Relaxed surfaces of Cu3Ru4O12 (Im-3)

Miller indices refer to the conventional cell with roughly a = 7.4 Å. A slab's termination, or an adsorbate's site, needn't be the most stable one. Unless it was free, the lattice is the bulk crystal's, which may come from another functional.

A (110) slab with Cl added as an adsorbate (ClCu6O24Ru8, net moment 2.6 μB), relaxed in RPBE with the first 25 atoms held:
39
Lattice="6.4378 0 0 -2.1459 6.0696 0 0 0 24.2298" pbc="T T F"
O 1.765 0.371 5.906
O 4.53 4.281 5.906
O 4.305 1.508 6.286
Cu -2.056 6.006 6.752
Ru 3.193 0.099 6.963
Ru 5.263 3.027 6.963
O 0.139 4.454 7.607
O 0.1 1.671 7.747
O 2.75 5.418 7.747
O 2.733 0.995 8.582
O 4.264 3.161 8.582
Ru 1.073 1.517 9.529
Cu 4.292 1.517 9.529
O 1.572 3.441 9.484
Cu 0 4.552 9.529
Ru 3.219 4.552 9.529
O -1.572 5.664 9.573
O -0.574 2.035 10.513
O 2.182 5.933 10.513
O 2.11 1.355 11.216
O 3.718 3.629 11.216
O -0.036 4.578 11.454
Ru 3.219 0 12.157
Ru -1.073 3.035 12.157
Cu 2.146 3.035 12.157
O 4.345 1.468 12.798
O 0.592 2.379 13.025
O 2.185 4.701 13.084
O 4.899 3.985 13.844
O 2.105 0.141 13.855
Ru 1.003 1.569 14.687
O 5.866 0.432 14.847
Cu 4.279 1.453 14.765
Ru 3.187 4.522 14.844
O 2.768 2.562 14.947
Cu 0.038 4.547 14.931
O 1.674 5.109 15.714
O 0.295 2.822 15.761
Cl 4.404 4.357 16.847

A (110) slab with Cl added as an adsorbate (ClCu6O24Ru8, net moment 1.8 μB), relaxed in RPBE with the first 27 atoms held:
39
Lattice="6.4378 0 0 -2.1459 6.0696 0 0 0 24.2298" pbc="T T F"
O 0.101 2.816 5.985
O 1.67 5.035 5.985
O 5.891 0.387 6.743
O 2.762 2.599 6.717
Cu 0.022 4.536 6.826
Cu 4.318 1.499 6.889
Ru 1.033 1.596 7.007
Ru 3.131 4.564 7.007
O 2.122 0.136 7.855
O 4.871 4.024 7.855
O 0.597 2.391 8.676
O 2.237 4.709 8.676
O 4.328 1.492 8.87
Ru 3.219 0 9.573
Ru -1.073 3.035 9.573
Cu 2.146 3.035 9.573
O -0.036 4.578 10.276
O 2.11 1.355 10.513
O 3.718 3.629 10.513
O -0.574 2.035 11.216
O 2.182 5.933 11.216
Ru 1.073 1.517 12.201
Cu 4.292 1.517 12.201
O 1.572 3.441 12.245
Cu 0 4.552 12.201
Ru 3.219 4.552 12.201
O -1.572 5.664 12.157
O 2.73 1.001 13.137
O 4.273 3.189 13.145
O 0.075 1.674 13.917
O 2.723 5.484 13.907
O 0.135 4.483 14.123
Ru 3.19 0.154 14.782
Ru -1.072 3.08 14.88
Cu -2.096 6.035 14.901
O 4.273 1.521 15.449
O 4.312 4.305 15.68
O 1.719 0.338 15.77
Cl 0.296 2.914 16.74

A (110) slab with Cl added as an adsorbate (ClCu6O24Ru8, net moment 2.3 μB), relaxed in RPBE with the first 25 atoms held:
39
Lattice="6.4378 0 0 -2.1459 6.0696 0 0 0 24.2298" pbc="T T F"
O 1.765 0.371 5.906
O 4.53 4.281 5.906
O 4.305 1.508 6.286
Cu -2.056 6.006 6.752
Ru 3.193 0.099 6.963
Ru 5.263 3.027 6.963
O 0.139 4.454 7.607
O 0.1 1.671 7.747
O 2.75 5.418 7.747
O 2.733 0.995 8.582
O 4.264 3.161 8.582
Ru 1.073 1.517 9.529
Cu 4.292 1.517 9.529
O 1.572 3.441 9.484
Cu 0 4.552 9.529
Ru 3.219 4.552 9.529
O -1.572 5.664 9.573
O -0.574 2.035 10.513
O 2.182 5.933 10.513
O 2.11 1.355 11.216
O 3.718 3.629 11.216
O -0.036 4.578 11.454
Ru 3.219 0 12.157
Ru -1.073 3.035 12.157
Cu 2.146 3.035 12.157
O 4.307 1.507 12.738
O 0.611 2.417 13.077
O 2.216 4.687 13.077
O 2.157 0.132 13.86
O 4.886 3.992 13.86
O 5.771 0.472 14.567
Cu 4.246 1.55 14.692
Ru 0.986 1.521 14.75
Ru 3.187 4.633 14.75
O 2.777 2.589 15.047
Cu 0.049 4.517 15.002
O 0.199 2.751 15.797
O 1.765 4.965 15.797
Cl -1.438 5.569 16.7

A (110) slab with C added as an adsorbate (CCu6O24Ru8, net moment 1.3 μB), relaxed in RPBE with the first 25 atoms held:
39
Lattice="6.4378 0 0 -2.1459 6.0696 0 0 0 24.2298" pbc="T T F"
O 1.765 0.371 5.906
O 4.53 4.281 5.906
O 4.305 1.508 6.286
Cu -2.056 6.006 6.752
Ru 3.193 0.099 6.963
Ru 5.263 3.027 6.963
O 0.139 4.454 7.607
O 0.1 1.671 7.747
O 2.75 5.418 7.747
O 2.733 0.995 8.582
O 4.264 3.161 8.582
Ru 1.073 1.517 9.529
Cu 4.292 1.517 9.529
O 1.572 3.441 9.484
Cu 0 4.552 9.529
Ru 3.219 4.552 9.529
O -1.572 5.664 9.573
O -0.574 2.035 10.513
O 2.182 5.933 10.513
O 2.11 1.355 11.216
O 3.718 3.629 11.216
O -0.036 4.578 11.454
Ru 3.219 0 12.157
Ru -1.073 3.035 12.157
Cu 2.146 3.035 12.157
O 4.347 1.473 12.847
O 0.594 2.322 13.016
O 2.074 4.73 13.031
O 2.106 0.145 13.824
O 5.024 3.946 13.916
Ru 1.028 1.568 14.688
Cu 0.2 4.553 14.849
Cu 4.279 1.126 14.855
O 6.021 0.396 15.008
O 2.828 2.397 15.059
Ru 3.444 4.314 15.208
O 0.375 2.883 15.745
O 1.755 5.225 15.689
C 4.206 4.191 16.686

A (110) slab with C added as an adsorbate (CCu6O24Ru8, net moment 1.4 μB), relaxed in RPBE with the first 27 atoms held:
39
Lattice="6.4378 0 0 -2.1459 6.0696 0 0 0 24.2298" pbc="T T F"
O 0.101 2.816 5.985
O 1.67 5.035 5.985
O 5.891 0.387 6.743
O 2.762 2.599 6.717
Cu 0.022 4.536 6.826
Cu 4.318 1.499 6.889
Ru 1.033 1.596 7.007
Ru 3.131 4.564 7.007
O 2.122 0.136 7.855
O 4.871 4.024 7.855
O 0.597 2.391 8.676
O 2.237 4.709 8.676
O 4.328 1.492 8.87
Ru 3.219 0 9.573
Ru -1.073 3.035 9.573
Cu 2.146 3.035 9.573
O -0.036 4.578 10.276
O 2.11 1.355 10.513
O 3.718 3.629 10.513
O -0.574 2.035 11.216
O 2.182 5.933 11.216
Ru 1.073 1.517 12.201
Cu 4.292 1.517 12.201
O 1.572 3.441 12.245
Cu 0 4.552 12.201
Ru 3.219 4.552 12.201
O -1.572 5.664 12.157
O 4.225 3.232 13.074
O 2.743 1.01 13.156
O 0.137 1.638 13.934
O 2.761 5.494 13.907
O 0.205 4.522 14.149
Ru 3.24 0.177 14.785
Cu -2.035 5.996 14.899
Ru -0.842 3.067 15.139
O 4.312 1.478 15.536
O 1.755 0.361 15.78
O 4.397 4.349 15.794
C 0.12 2.855 16.499

A (110) slab with C added as an adsorbate (CCu6O24Ru8, net moment 2.4 μB), relaxed in RPBE with the first 25 atoms held:
39
Lattice="6.4378 0 0 -2.1459 6.0696 0 0 0 24.2298" pbc="T T F"
O 1.765 0.371 5.906
O 4.53 4.281 5.906
O 4.305 1.508 6.286
Cu -2.056 6.006 6.752
Ru 3.193 0.099 6.963
Ru 5.263 3.027 6.963
O 0.139 4.454 7.607
O 0.1 1.671 7.747
O 2.75 5.418 7.747
O 2.733 0.995 8.582
O 4.264 3.161 8.582
Ru 1.073 1.517 9.529
Cu 4.292 1.517 9.529
O 1.572 3.441 9.484
Cu 0 4.552 9.529
Ru 3.219 4.552 9.529
O -1.572 5.664 9.573
O -0.574 2.035 10.513
O 2.182 5.933 10.513
O 2.11 1.355 11.216
O 3.718 3.629 11.216
O -0.036 4.578 11.454
Ru 3.219 0 12.157
Ru -1.073 3.035 12.157
Cu 2.146 3.035 12.157
O 4.319 1.509 12.839
O 0.533 2.349 13.027
O 2.182 4.681 13.137
O 4.855 4.049 13.838
O 2.181 0.262 13.891
Ru 3.14 3.787 14.612
Ru 1.375 1.84 14.697
Cu -0.047 4.642 14.94
O 0.077 2.826 15.701
C 2.607 5.319 15.838
Cu 4.769 2.091 15.937
O 2.9 2.371 15.947
O 5.598 0.151 16.078
O 1.401 5.266 16.212

A (100) slab with CH3 added as an adsorbate (CCu9H3O36Ru12, net moment 18.6 μB), relaxed in r2SCAN with the first 31 atoms held:
61
Lattice="7.3406 0 0 0 7.3406 0 0 0 24.1218" pbc="T T F"
O 2.122 0.003 5.919
O 5.254 0.004 5.93
O 3.67 2.245 6.078
O 3.667 5.107 6.072
Ru 5.422 5.566 6.546
Ru 1.926 1.782 6.565
Ru 5.438 1.785 6.555
Ru 1.916 5.541 6.571
O 5.95 3.674 6.846
O 1.388 3.665 6.861
O 0.013 1.361 6.956
O 0.003 5.979 6.953
Cu 7.335 3.671 8.225
O 2.383 1.341 8.343
O 4.969 1.341 8.339
O 2.376 6.002 8.341
O 4.956 5.99 8.343
Cu 0.003 7.338 8.293
Cu 3.675 7.34 8.378
O 1.354 3.67 9.63
O 5.987 3.67 9.63
O 0 1.309 9.675
O 0 6.032 9.675
Ru 1.835 1.835 10.156
Ru 5.505 1.835 10.156
Ru 1.835 5.505 10.156
Ru 5.505 5.505 10.156
O 3.67 2.361 10.638
O 3.67 4.979 10.638
O 2.317 0 10.683
O 5.024 0 10.683
Cu 3.669 0.003 11.99
O 1.313 2.317 12.015
O 6.031 2.345 11.997
Cu 0.023 3.683 11.972
Cu 3.652 3.67 11.984
O 1.338 5.021 12
O 6.052 5.017 11.989
O 5.089 7.34 13.226
O 2.292 0.016 13.29
O 3.662 2.343 13.336
O 3.687 5.02 13.304
Ru 1.833 1.834 13.832
Ru 5.48 1.856 13.819
Ru 5.482 5.485 13.807
Ru 1.908 5.543 13.917
O 0.026 1.425 14.406
O 1.52 3.654 14.467
O 5.791 3.66 14.476
O 0.05 5.891 14.496
Cu 6.586 0.002 15.39
Cu 7.324 3.911 15.499
O 2.484 5.964 15.604
O 5.147 6.048 15.631
O 2.418 1.319 15.703
O 5.143 1.255 15.65
Cu 3.763 7.303 15.676
H 3.299 3.098 16.363
C 2.609 2.32 16.69
H 1.635 2.78 16.918
H 2.982 1.848 17.602

A (100) slab with CH3 added as an adsorbate (CCu9H3O36Ru12, net moment 18.6 μB), relaxed in r2SCAN with the first 31 atoms held:
61
Lattice="7.3406 0 0 0 7.3406 0 0 0 24.1218" pbc="T T F"
O 2.122 0.003 5.919
O 5.254 0.004 5.93
O 3.67 2.245 6.078
O 3.667 5.107 6.072
Ru 5.422 5.566 6.546
Ru 1.926 1.782 6.565
Ru 5.438 1.785 6.555
Ru 1.916 5.541 6.571
O 5.95 3.674 6.846
O 1.388 3.665 6.861
O 0.013 1.361 6.956
O 0.003 5.979 6.953
Cu 7.335 3.671 8.225
O 2.383 1.341 8.343
O 4.969 1.341 8.339
O 2.376 6.002 8.341
O 4.956 5.99 8.343
Cu 0.003 7.338 8.293
Cu 3.675 7.34 8.378
O 1.354 3.67 9.63
O 5.987 3.67 9.63
O 0 1.309 9.675
O 0 6.032 9.675
Ru 1.835 1.835 10.156
Ru 5.505 1.835 10.156
Ru 1.835 5.505 10.156
Ru 5.505 5.505 10.156
O 3.67 2.361 10.638
O 3.67 4.979 10.638
O 2.317 0 10.683
O 5.024 0 10.683
O 1.336 2.32 12.002
O 6.046 2.328 11.988
Cu 0.022 3.658 11.973
Cu 3.653 3.67 11.985
O 1.321 5.013 12.019
O 6.037 5.001 11.996
Cu 3.669 7.336 11.989
O 5.087 0.001 13.228
O 3.684 2.319 13.307
O 3.67 5 13.332
O 2.283 7.322 13.276
Ru 5.481 1.857 13.805
Ru 1.837 5.502 13.831
Ru 5.478 5.485 13.823
Ru 1.906 1.794 13.918
O 0.04 5.919 14.415
O 0.046 1.454 14.483
O 1.534 3.679 14.488
O 5.803 3.68 14.465
Cu 6.582 0.007 15.381
Cu 7.329 3.459 15.502
O 2.456 1.336 15.607
O 5.148 1.294 15.629
O 5.16 6.086 15.65
Cu 3.767 0.036 15.68
O 2.491 5.96 15.688
H 1.067 4.94 16.767
C 1.7 5.845 16.835
H 1.039 6.714 16.971
H 2.342 5.74 17.714
